Relaxed structures: amorphous Sn46Zn23Zr19In12 oxide

A learned potential made each cell by melting and quenching, and DFT then relaxed it at 0 K.

A cell of the glass, with its volume free (In4O63Sn17Zn9Zr7), relaxed in r2SCAN+rVV10:
100
Lattice="10.7225 0 0 0 10.7225 0 0 0 10.7225" pbc="T T T"
Sn 4.99 0.788 0.034
O 1.013 10.357 0.157
O 6.898 0.093 0.297
O 8.454 5.518 0.291
Zn 5.002 7.146 0.344
O 2.858 5.073 0.576
O 9.395 8.771 0.743
Sn 4.505 3.816 0.757
O 6.63 8.088 0.919
O 5.911 2.29 1.064
Sn 9.917 6.747 1.141
O 3.326 8.204 1.218
O 1.274 2.303 1.492
O 9.53 1.082 1.583
O 5.325 5.44 1.629
O 3.942 0.259 1.676
Zn 2.21 6.562 1.67
Sn 10.662 10.042 1.826
Zr 7.401 1.246 2.029
O 10.72 4.944 2.01
Sn 10.189 2.966 2.072
In 7.349 5.19 2.161
O 8.183 3.296 2.412
O 0.621 7.675 2.389
O 3.717 3.248 2.499
Sn 2.728 1.482 2.655
O 8.597 6.85 2.697
O 7.531 10.068 2.742
O 1.679 10.448 2.864
Sn 6.945 8.155 2.96
Zr 3.293 8.906 3.16
O 3.086 6.848 3.37
O 6 1.297 3.6
In 4.178 5.168 3.597
O 5.172 9.038 3.581
O 9.985 9.506 3.706
Zn 0.841 4.704 3.787
O 6.298 6.37 3.771
O 10.469 3.036 4.082
O 8.537 1.176 4.162
Sn 0.264 7.946 4.449
O 5.624 3.952 4.481
O 3.124 1.455 4.616
O 2.515 4.311 4.626
Sn 6.968 10.581 4.706
O 7.472 8.674 4.934
O 2.05 8.658 4.961
Zn 9.898 0.112 5.141
Sn 8.656 2.902 5.146
O 0.545 6.061 5.112
Sn 5.034 2.146 5.154
O 8.401 4.869 5.282
Zr 6.455 5.476 5.634
O 5.412 0.202 5.936
O 0.778 0.288 6.003
O 4.297 5.916 6.029
O 6.928 2.315 6.164
O 9.822 7.899 6.248
Sn 2.359 5.206 6.396
Zn 9.766 5.888 6.36
Zr 1.925 1.767 6.506
O 8.313 10.555 6.451
O 3.855 2.812 6.644
Zn 2.011 9.422 6.721
O 6.649 7.111 6.814
O 9.419 2.26 6.884
O 1.05 3.688 6.866
Sn 8 8.577 6.97
O 4.076 8.446 7.289
O 3.003 0.381 7.452
O 6.269 4.7 7.561
Zr 4.775 10.213 7.746
O 1.296 6.32 7.756
Zr 4.815 6.701 7.974
Zr 7.805 1.257 8.059
O 9.288 5.234 8.106
Sn 10.285 3.417 8.335
O 3.43 4.906 8.262
In 4.864 3.25 8.36
O 1.163 9.141 8.442
O 6.728 9.578 8.354
Zn 10.662 7.626 8.476
O 0.811 1.721 8.609
O 5.79 1.352 8.702
O 8.788 7.998 8.792
Zn 0.116 10.678 9.113
O 8.93 0.059 9.217
O 8.377 3.001 9.168
Sn 7.509 5.04 9.239
O 6.254 6.708 9.412
Sn 1.996 5.621 9.569
O 3.48 7.141 9.581
O 4.212 10.011 9.743
O 0.721 4.059 9.847
O 5.796 4.155 9.989
O 3.66 2.384 10.2
In 2.438 8.96 10.178
Sn 7.789 9.168 10.195
Zn 1.684 2.311 10.273
O 0.683 6.963 10.446

A cell of the glass, with its volume free (In4O62Sn17Zn8Zr7), relaxed in r2SCAN+rVV10:
98
Lattice="10.7266 0 0 0 10.7266 0 0 0 10.7266" pbc="T T T"
O 3.924 2.197 0.133
Sn 0.788 5.867 0.081
Sn 2.688 0.599 0.393
O 4.634 4.825 0.447
O 2.474 7.182 0.582
O 9.49 1.213 0.819
Sn 8.199 6.982 0.79
O 6.781 2.988 0.899
Sn 5.741 1.279 1.012
O 4.48 10.349 0.987
O 1.601 4.399 1.293
O 10.141 6.698 1.308
Zr 0.012 2.768 1.384
Sn 3.454 3.612 1.644
Zr 3.557 8.569 1.822
O 8.093 8.708 1.842
O 2.049 10.165 1.925
Zn 8.851 10.608 2.021
O 1.984 2.089 2.093
O 7.311 5.776 2.106
O 5.414 7.726 2.125
O 9.658 4.093 2.379
O 6.724 0.291 2.482
O 4.756 2.249 2.598
In 7.672 3.744 2.617
O 3.83 4.914 3.107
Zn 10.179 5.947 3.121
O 10.327 1.386 3.181
Sn 6.622 9.11 3.189
In 5.653 6.085 3.441
O 2.888 7.591 3.446
Sn 1.496 0.817 3.616
O 4.58 9.607 3.572
O 7.306 2.21 4.041
O 8.864 10.055 4.033
O 0.854 5.064 4.088
Zr 5.222 1.062 4.181
O 1.131 9.602 4.324
Sn 2.638 5.801 4.533
O 3.257 0.626 4.606
O 7.17 4.93 4.577
O 9.621 7.192 4.563
O 6.824 7.696 4.626
Sn 9.068 1.235 4.876
Zr 3.1 9.148 5.005
O 6.507 10.391 4.99
O 1.3 2.276 5.1
O 9.282 3.25 5.231
O 4.583 5.817 5.283
Sn 10.174 9.046 5.302
O 5.229 2.513 5.663
Sn 0.366 3.932 5.763
Zr 8.161 6.346 5.849
Sn 7.118 3.281 5.876
O 2.45 7.339 5.904
O 10.343 0.234 6.09
O 4.606 8.616 6.342
O 2.067 4.893 6.43
Sn 6.574 9.045 6.414
Zn 1.399 1.056 6.616
O 7.819 1.517 6.568
O 9.928 5.592 6.724
O 8.579 8.462 6.69
O 2.421 10.124 6.741
Zr 4.314 6.708 6.998
O 6.506 7.09 7.123
O 7.608 4.696 7.201
O 0.343 8.387 7.171
Zn 4.315 2.247 7.33
Zn 1.036 6.431 7.342
O 0.014 3.286 7.696
O 2.602 1.933 7.853
O 6.205 10.197 7.955
O 5.833 2.473 8.435
O 2.841 7.373 8.434
Sn 1.988 9.178 8.376
Sn 7.4 1.074 8.527
O 4.939 5.437 8.543
Zr 9.254 4.453 8.61
Sn 9.614 8.597 8.626
O 9.036 10.577 8.653
In 1.618 3.225 9.027
Zn 6.662 6.931 9.038
O 8.312 2.806 9.133
O 10.473 6.571 9.133
O 2.182 5.133 9.475
O 3.226 10.146 9.567
O 0.466 9.416 9.67
Zn 5.257 9.714 9.687
In 6.204 3.972 9.829
O 8.102 8.109 9.82
Zn 10.254 0.524 9.934
O 7.727 5.511 9.975
Sn 3.8 6.278 10.036
O 5.168 7.776 10.009
O 6.632 0.352 10.266
O 1.117 1.634 10.345
O 10.468 4.085 10.332

A cell of the glass, with its volume free (In4O62Sn17Zn8Zr7), relaxed in r2SCAN+rVV10:
98
Lattice="10.8204 0 0 0 10.8204 0 0 0 10.8204" pbc="T T T"
O 1.198 8.83 0.061
Zr 1.384 6.694 0.163
Sn 2.479 2.329 0.268
O 1.196 3.852 0.323
O 7.772 1.879 0.364
O 3.154 0.449 0.599
Zr 5.365 4.625 0.584
O 10.206 0.415 0.769
O 4.287 2.8 1.017
Sn 2.88 9.324 1.161
Sn 5.035 0.773 1.266
O 5.2 6.557 1.521
O 8.1 7.135 1.504
O 9.694 3.309 1.704
O 6.855 4.23 1.657
O 2.671 7.404 1.69
O 0.267 6.092 1.761
Sn 6.37 8.218 1.767
O 7.558 9.977 1.789
O 4.778 9.626 1.862
O 1.54 2.02 2.241
Zr 7.918 2.644 2.309
In 0.621 4.131 2.334
O 6.171 1.497 2.649
Zn 9.42 6.538 2.627
Sn 0.024 0.287 2.682
O 1.643 9.845 2.688
O 8.963 0.996 3.138
Zn 3.362 7.022 3.489
O 9.968 9.289 3.557
O 6.74 8.378 3.732
Zr 8.101 10.071 3.901
O 3.764 0.744 4.05
Zn 0.897 8.493 3.983
O 3.763 3.44 4.054
O 1.495 6.709 4.246
Sn 2.206 2.091 4.277
O 7.292 3.289 4.347
O 0.996 3.786 4.32
O 9.494 5.591 4.291
O 0.613 0.919 4.459
O 4.053 8.605 4.481
In 5.507 1.967 4.575
O 4.724 6.195 4.731
O 6.762 0.385 5.075
Sn 0.488 5.446 5.403
Sn 8.156 4.563 5.543
Sn 5.732 7.967 5.512
Sn 3.353 10.189 5.481
Sn 4.022 4.624 5.662
O 1.598 9.191 5.791
O 9.289 0.068 5.926
O 7.628 8.898 5.94
O 7.145 6.266 5.954
Zn 0.327 10.758 6.159
O 2.358 1.083 6.273
O 4.7 2.792 6.359
O 2.224 5.024 6.435
O 9.896 4.376 6.557
Zn 8.776 7.562 6.575
O 4.956 9.791 6.636
O 10.6 6.897 6.831
Sn 7.597 10.784 6.864
O 7.363 4.105 7.44
Zn 1.242 8.168 7.513
O 4.542 5.067 7.602
O 5.545 7.646 7.631
O 6.71 1.575 7.743
Sn 6.4 5.843 7.964
O 0.823 10.052 8.107
Zn 2.112 0.939 8.184
Sn 4.829 2.216 8.276
O 8.325 6.605 8.317
Sn 10.029 5.373 8.409
O 3.993 0.426 8.516
O 0.809 4.263 8.584
Zr 2.62 5.004 8.566
O 7.222 9.916 8.575
O 1.914 6.894 8.798
Zr 5.21 9.547 8.827
Sn 7.715 2.702 9.099
O 3.137 2.94 9.125
O 9.121 1.166 9.198
O 5.868 3.301 9.638
O 9.073 4.033 9.644
O 1.11 1.314 9.842
O 6.154 5.92 9.943
O 10.353 6.543 10.027
O 9.28 9.239 10.021
Sn 0.139 10.257 9.955
O 3.847 8.78 10.123
O 5.845 0.306 10.343
In 8.386 7.348 10.304
O 3.265 5.517 10.533
Zn 4.548 7.077 10.501
O 6.607 8.588 10.543
In 10.259 2.552 10.605
Zr 7.863 10.62 10.632

A cell of the glass, with its volume free (In6O63Sn16Zn8Zr7), relaxed in r2SCAN+rVV10:
100
Lattice="10.8339 0 0 0 10.8339 0 0 0 10.8339" pbc="T T T"
Zr 4.912 7.514 0.049
O 6.74 0.889 0.163
O 3.735 5.683 0.282
O 0.313 9.841 0.367
O 5.529 3.354 0.849
Zn 6.915 4.783 1.031
Sn 9.531 8.676 1.008
In 9.981 5.443 1.137
Zn 9.175 2.109 1.21
O 5.254 9.423 1.227
O 0.415 1.827 1.395
O 6.226 6.512 1.589
O 1.073 4.807 1.704
O 3.097 10.748 1.695
O 8.607 3.987 1.772
O 2.917 2.954 1.938
O 3.596 7.635 1.859
Sn 6.778 10.713 1.868
O 7.917 9.13 2.011
Sn 1.159 10.77 2.043
Sn 2.679 5.907 2.084
O 10.236 7.235 2.297
O 8.237 1.256 2.681
Zr 4.694 3.158 2.681
O 5.543 1.242 2.817
O 10.369 9.832 2.81
Sn 1.227 3.024 2.912
Zr 3.984 9.28 2.997
O 4.108 5.133 3.201
O 1.954 9.173 3.294
O 6.542 4.328 3.473
Sn 5.859 6.229 3.495
O 10.262 3.328 3.654
O 1.316 1.101 3.789
Zr 8.232 3.158 3.878
O 1.678 6.565 3.853
O 6.018 9.863 3.867
Zn 9.33 0.148 3.952
Zr 0.28 8.112 3.955
O 4.711 7.492 4.542
O 7.357 7.047 4.649
O 4.341 2.668 4.666
O 1.626 3.888 4.727
O 3.762 10.532 4.795
Sn 5.393 0.952 4.859
O 8.697 9.607 5.12
O 9.368 1.651 5.187
O 6.833 2.39 5.407
O 8.865 4.376 5.403
Sn 1.967 0.153 5.504
O 10.186 7.098 5.544
Sn 6.885 8.919 5.488
O 0.614 9.583 5.479
Sn 1.877 5.666 5.658
Zr 10.752 3.173 5.837
Sn 8.39 6.118 6.197
O 3.666 5.026 6.37
O 6.461 10.799 6.366
In 5.186 3.502 6.511
O 2.585 7.411 6.534
O 1.437 1.755 6.582
Sn 4.581 6.838 6.61
O 6.31 5.528 6.718
In 8.147 1.26 6.845
In 9.923 8.979 6.756
O 0.529 4.941 6.924
O 5.427 8.595 6.908
O 4.348 1.547 7.025
O 8.068 7.937 7.191
Zn 4.722 10.362 7.39
O 9.795 2.715 7.548
O 2.713 10.315 7.461
O 9.489 10.759 7.738
O 8.788 5.463 8.101
Sn 2.676 1.512 8.261
O 7.208 2.34 8.356
O 0.143 8.339 8.439
In 2.237 8.347 8.447
O 4.894 3.874 8.689
O 4.434 6.546 8.661
Zn 6.388 5.538 8.789
In 10.681 6.14 8.787
Sn 8.84 3.509 9.043
O 2.205 3.304 9.174
Zn 8.116 8.029 9.2
Sn 3.272 4.984 9.262
O 1.81 6.348 9.262
O 1.184 0.898 9.484
O 4.195 1.124 9.627
Sn 10.225 10.823 9.567
O 6.583 7.195 9.879
O 3.678 8.853 9.861
Zr 5.874 2.334 9.966
O 7.274 4.237 10.036
O 10.4 4.343 10.115
O 9.466 1.805 10.181
O 8.741 9.59 10.16
Zn 0.75 2.692 10.391
O 9.531 6.999 10.579
Zn 3.921 10.516 10.828

A cell of the glass, with its volume free (In4O63Sn17Zn9Zr7), relaxed in r2SCAN+rVV10:
100
Lattice="10.7432 0 0 0 10.7432 0 0 0 10.7432" pbc="T T T"
O 2.147 1.26 0.233
O 8.003 5.718 0.218
Sn 0.485 2.481 0.635
O 9.796 3.915 0.599
O 9.811 9.211 0.644
O 5.126 1.967 0.672
Zn 4.951 3.85 0.742
Zn 6.217 6.603 0.768
O 7.45 8.13 1.018
O 4.602 8.375 1.143
O 1.694 9.722 1.448
Zn 3.614 1.168 1.537
Sn 6.163 9.612 1.51
O 7.458 3.435 1.621
O 1.803 3.789 1.638
O 7.948 0.05 1.739
O 2.157 6.425 1.728
O 5.202 5.347 1.841
O 9.66 6.917 1.859
Sn 8.806 5.021 2.034
Zn 2.813 8.203 2.08
O 10.559 1.771 2.385
Zr 8.957 8.722 2.6
O 5.255 0.241 2.657
In 6.952 1.721 2.773
Sn 0.944 0.231 2.95
Sn 1.729 5.143 3.2
O 2.824 0.783 3.273
O 10.299 4.743 3.388
O 7.037 9.066 3.384
O 10.643 9.407 3.521
O 7.7 5.536 3.559
O 5.482 3.061 3.847
Sn 5.785 5.052 3.773
O 2.977 8.652 4.042
O 3.49 5.37 4.425
O 5.544 6.912 4.428
In 10.142 2.846 4.507
O 1.085 6.692 4.518
Zr 4.176 10.53 4.509
O 8.902 7.712 4.55
O 0.508 1.104 4.723
O 8.136 1.91 4.68
O 1.486 3.753 4.673
Zn 1.064 8.665 5.047
Sn 10.007 6.159 5.077
Sn 6.916 8.22 5.166
O 5.539 0.868 5.388
Sn 3.804 7.314 5.428
O 5.04 8.977 5.693
O 6.445 4.586 5.823
Sn 5.768 2.736 5.915
O 9.537 4.471 5.964
O 2.856 0.089 6.094
O 7.902 9.777 6.074
Sn 2.686 4.272 6.191
O 0.073 9.733 6.401
Sn 0.951 0.823 6.621
Sn 8.238 0.945 6.553
O 9.956 1.968 6.834
O 2.466 8.19 6.778
O 4.05 5.897 6.88
O 10.354 7.079 6.94
O 7.52 7.224 6.862
Zn 7.844 5.169 6.978
O 4.271 3.389 7.136
O 1.73 2.66 7.153
O 1.407 5.29 7.356
Zr 9.261 8.768 7.387
O 6.81 1.976 7.485
In 10.657 3.825 7.846
Sn 3.372 9.944 7.873
Zr 1.326 7.206 8.292
O 8.808 10.683 8.251
Zn 6.485 7.882 8.445
O 1.599 0.301 8.46
O 8.782 4.475 8.515
O 4.889 8.859 8.454
O 4.156 0.918 8.667
Sn 4.567 5.069 8.673
O 10.701 8.687 9.045
Zn 2.59 2.208 9.065
O 8.203 8.36 9.212
O 2.992 6.369 9.355
Zr 5.827 1.543 9.545
O 6.091 3.761 9.532
O 2.454 8.891 9.493
O 0.97 3.397 9.636
O 5.665 6.488 9.577
O 0.295 6.278 9.906
O 7.894 1.801 10.029
O 3.572 3.882 9.97
Zn 4.122 7.927 10.04
Sn 8.031 3.784 10.232
Sn 1.078 10.162 10.293
O 6.382 10.455 10.334
Zr 8.525 10.579 10.288
O 10.357 0.824 10.479
Zr 9.441 7.372 10.531
In 1.919 5.145 10.723

A cell of the glass, with its volume free (In4O63Sn17Zn9Zr7), relaxed in r2SCAN+rVV10:
100
Lattice="10.8227 0 0 0 10.8227 0 0 0 10.8227" pbc="T T T"
O 1.127 0.529 0.093
O 2.17 8.751 0.074
Sn 1.127 4.653 0.332
O 4.43 10.636 0.475
Zn 8.161 6.607 0.708
Zn 0.283 9.482 0.822
O 0.35 2.807 1.072
O 5.189 2.288 1.166
In 3.435 7.453 1.523
O 2.558 5.407 1.608
O 5.342 8.578 1.558
Zn 6.451 3.852 1.674
Sn 3.418 3.456 1.817
O 10.647 5.204 1.792
O 8.074 5.115 2.004
Sn 9.442 3.476 2.108
Zn 0.883 1.107 2.24
O 2.802 1.545 2.189
Sn 4.647 0.65 2.384
O 0.342 10.116 2.52
O 6.621 0.031 2.672
O 4.909 4.502 2.698
O 7.795 7.535 2.737
O 7.6 2.77 2.835
O 1.947 7.811 2.84
O 9.89 1.668 3.003
In 1.208 5.86 3.305
Zr 6.353 8.801 3.29
O 2.114 3.777 3.549
O 4.589 7.323 3.537
Sn 8.096 1.054 3.718
Zn 10.225 9.165 3.773
O 4.419 10.006 3.81
Sn 8.534 6.024 3.889
O 10.314 7.112 3.906
O 4.506 1.748 4.205
O 9.75 4.311 4.247
O 8.45 9.921 4.305
Sn 4.974 5.617 4.381
Zn 2.915 8.334 4.384
O 6.857 5.446 4.918
Sn 2.899 2.746 5.074
O 1.854 6.573 5.281
O 6.673 8.268 5.279
O 2.108 0.821 5.494
O 7.246 1.049 5.618
O 4.09 4.339 5.58
Zr 4.221 0.213 5.663
O 0.113 9.232 5.672
O 10.177 1.584 5.86
O 8.797 6.629 5.898
Sn 10.8 7.21 5.943
O 3.128 9.284 6.03
Sn 10.406 3.517 6.056
Sn 7.591 9.863 6.24
O 4.824 6.716 6.266
O 1.648 3.418 6.529
Zr 0.588 0.108 6.705
O 0.042 5.296 6.738
Zn 2.82 5.624 6.725
O 3.99 2.027 6.802
Zr 6.952 6.764 6.783
O 5.567 10.029 6.81
Zn 5.3 3.41 7.133
Zn 8.209 1.665 7.277
Sn 4.238 8.359 7.402
O 9.041 10.687 7.531
O 9.065 3.378 7.73
O 7.883 8.434 7.683
O 6.43 4.904 7.825
O 10.636 7.551 7.882
O 2.757 7.134 8.096
O 0.823 1.513 8.32
O 3.707 4.492 8.251
O 1.552 9.904 8.36
O 6.641 2.316 8.546
Zr 2.407 2.855 8.542
O 5.722 7.372 8.557
In 10.282 5.575 8.679
O 4.145 9.428 9.084
Sn 1.249 8.047 9.18
O 3.588 1.401 9.285
Sn 7.698 3.905 9.318
Sn 4.976 5.597 9.318
O 0.582 3.793 9.351
Sn 8.61 9.521 9.352
O 8.507 5.716 9.64
O 6.709 10.385 9.65
Sn 2.731 10.557 10.028
In 5.582 1.28 10.059
Zr 10.519 1.803 10.098
O 0.861 6.294 10.092
O 10.31 8.703 10.136
O 9.229 0.4 10.212
Zr 5.653 8.774 10.421
O 6.113 4.428 10.514
O 7.613 8.202 10.638
O 2.808 3.563 10.671
O 4.513 6.862 10.717
O 8.851 3.093 10.799
